Relaxed point defects in Ca3SiO (R-3m)

Each is one defect in a periodic cell, named by the atoms that it adds and removes. Nearby atoms may have rearranged, and its site needn't be the most stable one. Unless it was free, the lattice is the bulk crystal's, which may come from another functional.

One interstitial H atom (Ca36HO12Si12, charge +1), loosely relaxed in r2SCAN:
61
Lattice="-6.6417 -3.8346 8.229 0 7.6692 8.229 -6.6417 3.8346 -8.229" pbc="T T T"
Ca -8.34 2.849 -5.509
Ca -4.961 2.835 -5.499
Ca -6.662 5.791 -5.511
Si -6.516 3.919 -2.852
H -7.812 3.147 -2.393
O -9.98 1.907 -1.267
O -3.324 1.909 -1.268
O -6.649 7.675 -1.267
Ca -9.993 -0.002 0.018
Si -6.657 0.027 -0.017
Ca -4.962 2.869 0.037
Ca -1.66 2.868 -0.002
Si -9.948 5.725 -0.02
Si -3.336 5.741 -0.004
Ca -4.993 8.643 0.002
Ca -8.345 2.862 0.052
Ca -6.637 5.786 0.055
O -6.656 3.826 1.277
Ca -8.327 -0.987 2.736
Ca -4.971 -0.986 2.73
Ca -11.654 4.776 2.734
Ca -1.644 4.78 2.734
Ca -9.981 7.692 2.727
Ca -3.317 7.688 2.728
Si -10.009 1.872 2.841
Ca -6.643 1.937 2.75
Si -3.321 1.885 2.823
Ca -8.287 4.783 2.764
Ca -5.003 4.772 2.753
Si -6.652 7.661 2.817
O -6.651 3.826 4.119
O -0.008 3.836 4.119
O -9.961 9.582 4.122
O -3.322 9.571 4.118
Si -6.649 -0.009 5.437
Si -9.977 5.761 5.436
Si -3.327 5.757 5.437
Ca -9.908 -0.049 5.505
Ca -3.428 -0.032 5.494
Ca -11.637 2.947 5.512
Ca -8.289 2.88 5.505
Ca -5.013 2.889 5.502
Ca -1.663 2.927 5.498
Ca -6.639 5.713 5.498
Ca -8.388 8.548 5.504
Ca -4.936 8.597 5.497
O -6.648 3.833 6.956
Ca -5.008 -0.971 8.226
Ca -6.652 1.922 8.239
Ca -8.314 4.796 8.219
Ca -4.989 4.792 8.226
Ca -1.67 4.798 8.225
Ca -3.32 7.664 8.233
Si -0.012 7.663 8.236
O -6.652 -0.002 9.506
O -9.969 5.744 9.506
O -3.331 5.746 9.507
Si -6.641 3.818 11.014
Ca -6.659 1.895 13.72
Ca -8.327 4.792 13.725
Ca -4.984 4.793 13.722

One interstitial H atom (Ca99HO33Si33, charge -1), relaxed in r2SCAN:
166
Lattice="9.9626 9.5865 -8.229 13.2834 -3.8346 8.229 0 -3.8346 -16.4581" pbc="T T T"
Ca 11.649 4.784 -21.96
O 13.288 3.834 -20.583
Si 9.988 5.743 -19.278
Ca 8.277 2.884 -19.185
Ca 11.645 2.894 -19.206
Ca 14.926 2.885 -19.207
O 13.286 3.835 -17.746
Ca 4.985 -0.948 -16.472
Ca 8.302 -0.944 -16.475
Si 9.962 1.918 -16.467
Ca 13.286 1.921 -16.467
Ca 8.3 4.818 -16.484
Ca 11.627 4.797 -16.467
Ca 14.949 4.791 -16.476
Si 0.021 -3.825 -16.446
Ca 6.639 1.94 -16.435
Si 16.585 1.926 -16.446
Ca 19.924 1.903 -16.444
O 6.643 0.003 -15.188
O 13.279 0.001 -15.189
O 9.972 5.75 -15.202
O 19.925 -0.003 -15.136
Ca 4.963 -4.807 -13.731
Si 3.328 -1.911 -13.671
Ca 6.649 -1.892 -13.736
Si 9.96 -1.913 -13.671
Ca 13.274 -1.892 -13.731
Si 16.595 -1.923 -13.658
Ca 5 0.941 -13.723
Ca 8.28 0.947 -13.723
Ca 11.642 0.949 -13.732
Ca 18.285 0.94 -13.708
Ca 21.566 0.941 -13.707
Ca 14.917 0.951 -13.729
Si 6.639 3.823 -13.668
Si 13.274 3.839 -13.67
Si 19.923 3.841 -13.696
Ca 9.957 3.869 -13.73
Ca 16.6 3.86 -13.74
Ca 11.586 6.706 -13.727
O 13.275 0 -12.354
O 6.643 -0.003 -12.35
O 19.925 -0.012 -12.332
O 9.974 5.745 -12.335
Ca 3.318 -3.861 -10.976
Ca 9.964 -3.863 -10.966
Ca 16.6 -3.86 -10.975
Si 6.643 -3.833 -11.031
Si 13.284 -3.833 -11.03
Ca 1.641 -0.937 -10.979
Ca 5.006 -0.949 -10.974
Ca 8.28 -0.947 -10.97
Ca 11.641 -0.943 -10.977
Ca 14.921 -0.943 -10.98
Ca 18.29 -0.95 -10.957
Ca 6.638 1.895 -10.972
Si 9.962 1.914 -11.027
Ca 13.281 1.893 -10.975
Si 16.583 1.908 -11.048
Ca 19.925 1.905 -10.979
Ca 8.319 4.823 -10.954
Ca 11.599 4.811 -10.966
Ca 14.966 4.809 -10.983
Ca 18.253 4.8 -10.999
Ca 9.934 7.64 -10.952
O 9.963 -5.753 -9.504
O 6.64 0 -9.514
O 13.279 0 -9.517
O 19.925 -0.004 -9.506
O 9.963 5.753 -9.496
O 16.597 5.757 -9.528
Si 19.924 3.839 -8.502
Ca 18.266 0.987 -8.259
Ca 16.621 3.829 -8.266
Ca 23.226 3.832 -8.262
Ca 8.307 -4.8 -8.231
Ca 11.623 -4.807 -8.23
Ca 14.944 -4.791 -8.241
Si 3.322 -1.917 -8.243
Ca 6.64 -1.92 -8.244
Si 9.962 -1.917 -8.24
Ca 13.276 -1.921 -8.249
Si 16.603 -1.917 -8.24
Ca 4.975 0.955 -8.24
Ca 8.296 0.96 -8.232
Ca 11.618 0.961 -8.242
Ca 14.939 0.956 -8.238
Si 6.641 3.812 -8.213
Ca 9.96 3.839 -8.227
Si 13.28 3.835 -8.239
Ca 8.29 6.717 -8.215
Ca 11.621 6.719 -8.234
Ca 14.95 6.706 -8.233
O 6.639 -3.833 -6.968
O 13.284 -3.833 -6.967
O 3.317 1.916 -6.959
O 9.962 1.917 -6.96
O 16.592 1.914 -6.974
O 13.287 7.67 -6.961
H 19.919 3.837 -5.56
Ca 13.296 -5.727 -5.507
Ca 4.996 -2.889 -5.513
Ca 8.273 -2.882 -5.508
Ca 11.644 -2.892 -5.508
Ca 14.92 -2.878 -5.511
Ca 3.318 0.027 -5.501
Ca 9.968 0.026 -5.502
Ca 16.616 0.033 -5.501
Ca 4.96 2.858 -5.501
Ca 8.323 2.861 -5.497
Ca 11.604 2.862 -5.501
Ca 14.974 2.867 -5.501
Ca 18.231 2.862 -5.502
Ca 21.609 2.86 -5.501
Ca 6.641 5.775 -5.479
Ca 13.286 5.778 -5.502
Ca 19.929 5.789 -5.512
Si 6.635 -0.001 -5.44
Si 13.282 0.004 -5.446
Si 9.965 5.747 -5.43
Si 16.592 5.76 -5.444
O 6.63 -3.829 -4.138
O 13.294 -3.828 -4.137
O 3.319 1.916 -4.121
O 9.965 1.919 -4.124
O 16.59 1.91 -4.106
Ca 11.637 -4.79 -2.769
Si 3.321 -1.914 -2.801
Ca 6.63 -1.946 -2.753
Si 9.965 -1.893 -2.826
Ca 13.285 -1.944 -2.753
Si 16.61 -1.918 -2.802
Si 6.643 3.83 -2.798
Si 13.285 3.835 -2.799
Ca 1.679 0.968 -2.744
Ca 4.958 0.974 -2.742
Ca 8.328 0.966 -2.743
Ca 11.6 0.969 -2.745
Ca 14.968 0.973 -2.736
Ca 18.25 0.993 -2.725
Ca 9.967 3.81 -2.748
Ca 16.621 3.803 -2.721
Ca 18.304 6.706 -2.729
Si 19.928 3.829 -2.563
O 13.29 -3.827 -1.297
O 3.323 1.92 -1.285
O 9.964 1.924 -1.286
O 16.604 1.917 -1.267
Ca 8.316 -2.882 -0.04
Ca 11.602 -2.883 -0.044
Ca 14.931 -2.874 -0.001
Ca 3.325 0.004 -0.005
Si 6.644 0.006 -0.014
Ca 9.963 0.013 -0.001
Si 13.283 0.003 -0.009
Ca 16.609 0.001 -0.002
Ca 11.626 2.882 -0.015
Ca 14.95 2.879 0.004
Ca 18.279 2.884 0.011
O 9.961 -1.903 1.25
Ca 8.326 -0.983 2.727
Ca 11.601 -0.984 2.727
Ca 14.965 -0.968 2.731
Si 13.291 -3.826 2.785
O 9.963 -1.9 4.119
Ca 11.586 -2.878 5.501

One interstitial H atom (Ca99HO33Si33, atomic moments summing to 0.3 μB), relaxed in r2SCAN:
166
Lattice="9.9626 9.5865 -8.229 13.2834 -3.8346 8.229 0 -3.8346 -16.4581" pbc="T T T"
Ca 11.648 4.793 -21.951
O 13.28 3.842 -20.571
Si 9.968 5.757 -19.253
Ca 8.283 2.89 -19.191
Ca 11.642 2.896 -19.195
Ca 14.919 2.895 -19.191
O 13.28 3.836 -17.732
Ca 5.006 -0.957 -16.46
Ca 8.316 -0.952 -16.452
Si 9.962 1.921 -16.454
Ca 13.277 1.911 -16.464
Ca 8.31 4.799 -16.456
Ca 11.622 4.795 -16.455
Ca 6.647 1.926 -16.449
Si 16.59 1.916 -16.446
Ca 19.92 1.923 -16.438
Ca 14.935 4.795 -16.448
O 6.654 0.006 -15.177
O 13.284 0.001 -15.174
O 19.928 -0.001 -15.175
O 9.966 5.757 -15.179
Ca 4.958 -4.796 -13.713
Si 3.319 -1.908 -13.662
Ca 6.654 -1.887 -13.718
Si 9.968 -1.917 -13.652
Ca 13.291 -1.895 -13.698
Si 16.617 -1.906 -13.668
Ca 5.007 0.949 -13.723
Ca 11.649 0.949 -13.722
Ca 18.282 0.942 -13.716
Ca 21.563 0.944 -13.716
Ca 8.286 0.953 -13.714
Ca 14.919 0.958 -13.725
Si 6.643 3.84 -13.659
Si 13.284 3.842 -13.66
Si 19.921 3.837 -13.656
Ca 9.971 3.866 -13.718
Ca 16.604 3.865 -13.71
Ca 11.602 6.707 -13.718
O 6.644 0.005 -12.34
O 13.288 0.012 -12.337
O 19.926 0.001 -12.338
O 9.963 5.76 -12.341
Si 13.437 -3.751 -11.083
Ca 3.322 -3.855 -10.958
Ca 9.916 -3.857 -10.957
Ca 16.647 -3.854 -10.958
Si 6.634 -3.833 -11.023
Ca 1.636 -0.943 -10.965
Ca 5.003 -0.941 -10.965
Ca 8.28 -0.938 -10.958
Ca 11.639 -0.903 -10.953
Ca 14.94 -0.914 -10.954
Ca 18.295 -0.937 -10.951
Ca 6.642 1.898 -10.963
Si 9.971 1.927 -11.023
Ca 13.292 1.909 -10.966
Si 16.612 1.928 -11.021
Ca 19.928 1.896 -10.962
Ca 8.328 4.807 -10.961
Ca 11.603 4.819 -10.961
Ca 14.967 4.818 -10.957
Ca 18.247 4.81 -10.963
Ca 9.954 7.653 -10.964
H 12.015 -4.525 -10.533
O 9.896 -5.784 -9.48
O 6.642 0.006 -9.501
O 13.287 0.022 -9.495
O 19.932 0.007 -9.5
O 9.965 5.764 -9.502
O 16.607 5.757 -9.503
Ca 11.616 -4.778 -8.267
Si 13.288 -7.644 -8.247
Ca 8.287 -4.804 -8.215
Ca 14.979 -4.779 -8.205
Ca 0.006 -1.912 -8.228
Si 3.32 -1.912 -8.225
Ca 6.64 -1.914 -8.226
Si 9.979 -1.915 -8.248
Ca 13.303 -1.875 -8.187
Si 16.61 -1.908 -8.222
Ca 4.976 0.966 -8.234
Ca 8.305 0.964 -8.225
Ca 11.63 0.983 -8.224
Ca 14.952 0.984 -8.231
Ca 18.275 0.967 -8.216
Si 6.644 3.837 -8.226
Ca 9.963 3.846 -8.224
Si 13.286 3.848 -8.221
Ca 16.615 3.845 -8.219
Si 19.929 3.839 -8.224
Ca 8.302 6.715 -8.224
Ca 11.628 6.727 -8.234
Ca 14.948 6.715 -8.224
O 13.285 -3.827 -6.963
O 6.634 -3.829 -6.944
O 3.323 1.924 -6.947
O 9.966 1.926 -6.95
O 16.611 1.927 -6.946
O 13.286 7.677 -6.949
Ca 13.272 -5.719 -5.508
Ca 5.004 -2.88 -5.487
Ca 8.278 -2.883 -5.49
Ca 11.642 -2.894 -5.501
Ca 14.92 -2.882 -5.481
Ca 3.329 0.033 -5.496
Ca 9.977 0.031 -5.494
Ca 16.602 0.031 -5.492
Ca 4.971 2.858 -5.497
Ca 8.331 2.869 -5.489
Ca 11.606 2.87 -5.487
Ca 14.966 2.868 -5.489
Ca 18.244 2.869 -5.48
Ca 21.609 2.865 -5.494
Ca 6.637 5.778 -5.491
Ca 13.28 5.785 -5.492
Ca 19.931 5.782 -5.49
Si 6.651 0.003 -5.436
Si 13.284 0.004 -5.428
Si 9.962 5.761 -5.438
Si 16.6 5.757 -5.432
O 6.644 -3.826 -4.108
O 13.279 -3.833 -4.118
O 3.335 1.921 -4.11
O 9.969 1.921 -4.112
O 16.601 1.919 -4.11
Si 3.331 -1.908 -2.795
Si 9.969 -1.913 -2.794
Si 16.607 -1.915 -2.798
Si 6.658 3.838 -2.793
Si 13.289 3.84 -2.795
Si 19.924 3.83 -2.796
Ca 11.647 -4.783 -2.737
Ca 6.647 -1.937 -2.728
Ca 13.274 -1.939 -2.737
Ca 1.723 0.946 -2.727
Ca 4.977 0.974 -2.736
Ca 8.333 0.974 -2.734
Ca 11.609 0.979 -2.735
Ca 14.968 0.97 -2.73
Ca 18.243 0.974 -2.734
Ca 9.976 3.814 -2.731
Ca 16.595 3.81 -2.729
Ca 18.286 6.715 -2.727
O 13.286 -3.83 -1.277
O 3.341 1.919 -1.269
O 9.97 1.921 -1.275
O 16.604 1.92 -1.276
Ca 8.303 -2.874 -0.001
Ca 11.62 -2.88 -0.005
Ca 14.941 -2.859 0.003
Ca 3.339 0.007 0.008
Si 6.648 0.002 0.007
Ca 9.958 -0.001 -0.009
Si 13.279 0 0.005
Ca 16.607 0.012 0.013
Ca 11.632 2.867 0.011
Ca 14.95 2.875 0.015
Ca 18.268 2.883 -0.004
O 9.961 -1.916 1.272
Ca 8.323 -0.975 2.737
Ca 11.59 -0.97 2.706
Si 13.284 -3.825 2.805
Ca 14.967 -0.959 2.76
O 9.972 -1.908 4.117
Ca 11.588 -2.875 5.505
